Relaxed structures: Fm-3m Al(110) on Pm-3m KMgF3(110)

2 cells of Al(110) on 1 of KMgF3(110), with [001] along [001]; the film is strained by −0.7% and −0.7% in the plane and +0.9% along its normal. The learned potential PET-MAD placed the film on the substrate, for up to three pairs of terminations. DFT then relaxed up to 6 Å on each side of the interface, with the rest of the substrate held and the rest of the film rigid, and the same atoms of each slab alone.

The interface (18 Al, 21 F, 7 K and 7 Mg atoms), relaxed in r2SCAN+rVV10:
53
Lattice="3.95 0 0 0 5.5861 0 0 0 46.08" pbc="T T F"
F 1.975 4.186 6.89
K 0.001 5.454 7.892
F 0 2.564 8.074
Mg 1.976 2.843 8.184
F 1.974 1.271 9.367
F 1.973 4.09 9.631
F 0.001 0.011 10.912
K 0 2.759 10.94
Mg 1.976 5.579 10.899
F 1.975 1.397 12.316
F 1.975 4.19 12.316
K 0 0 13.713
F 0 2.793 13.713
Mg 1.975 2.793 13.713
F 1.975 1.397 15.109
F 1.975 4.19 15.109
F 0 0 16.506
Mg 1.975 0 16.506
K 0 2.793 16.506
F 1.975 1.397 17.902
F 1.975 4.19 17.902
K 0 0 19.299
F 0 2.793 19.299
Mg 1.975 2.793 19.299
F 1.975 1.415 20.733
F 1.975 4.208 20.681
F 0.001 0.009 22.11
K 0 2.786 22.099
Mg 1.976 5.575 22.114
F 1.976 4.122 23.44
F 1.976 1.309 23.611
F 0.001 2.746 24.841
Mg 1.976 2.8 24.896
K 0.001 0.004 24.957
F 1.976 4.339 26.103
Al 1.978 1.528 27.939
Al 1.978 4.313 27.924
Al 0.003 0.114 29.202
Al 0.003 2.941 29.226
Al 1.978 1.526 30.692
Al 1.978 4.323 30.728
Al 0.003 0.147 32.1
Al 0.003 2.913 32.1
Al 1.978 1.53 33.575
Al 1.978 4.323 33.575
Al 0.002 0.13 35.021
Al 0.002 2.923 35.021
Al 1.979 1.524 36.405
Al 1.979 4.317 36.405
Al 0.004 0.121 37.879
Al 0.004 2.914 37.879
Al 1.98 1.516 39.217
Al 1.98 4.309 39.217

The slab of Pm-3m KMgF3(110) alone (21 F, 7 K and 7 Mg atoms), relaxed in r2SCAN+rVV10:
35
Lattice="3.95 0 0 0 5.5861 0 0 0 33.6" pbc="T T F"
F 1.975 4.186 7.185
K 0.001 5.454 8.186
F 0 2.564 8.369
Mg 1.976 2.843 8.479
F 1.974 1.271 9.661
F 1.973 4.09 9.926
F 0.001 0.011 11.207
K 0 2.759 11.235
Mg 1.976 5.579 11.194
F 1.975 1.397 12.611
F 1.975 4.19 12.611
K 0 0 14.008
F 0 2.793 14.008
Mg 1.975 2.793 14.008
F 1.975 1.397 15.404
F 1.975 4.19 15.404
F 0 0 16.801
Mg 1.975 0 16.801
K 0 2.793 16.801
F 1.975 1.397 18.197
F 1.975 4.19 18.197
K 0 0 19.594
F 0 2.793 19.594
Mg 1.975 2.793 19.594
F 1.976 1.426 21.041
F 1.976 4.223 20.957
F 0.002 0.006 22.407
K 0.003 2.764 22.373
Mg 1.976 5.577 22.417
F 1.977 4.065 23.658
F 1.977 1.258 23.965
Mg 1.978 2.845 25.132
F 0.003 2.572 25.235
K 0.003 5.454 25.416
F 1.978 4.21 26.397

The strained slab of Fm-3m Al(110) alone (18 Al atoms), relaxed in r2SCAN+rVV10:
18
Lattice="3.95 0 0 0 5.5861 0 0 0 25.6" pbc="T T F"
Al 1.982 1.522 7.155
Al 1.982 4.315 7.154
Al 0.007 0.125 8.454
Al 0.007 2.918 8.454
Al 1.982 1.522 9.923
Al 1.982 4.315 9.923
Al 0.008 0.125 11.325
Al 0.008 2.918 11.325
Al 1.983 1.522 12.792
Al 1.983 4.316 12.792
Al 0.007 0.123 14.239
Al 0.007 2.916 14.239
Al 1.984 1.516 15.622
Al 1.984 4.309 15.622
Al 0.009 0.114 17.096
Al 0.009 2.907 17.096
Al 1.985 1.508 18.434
Al 1.985 4.301 18.434
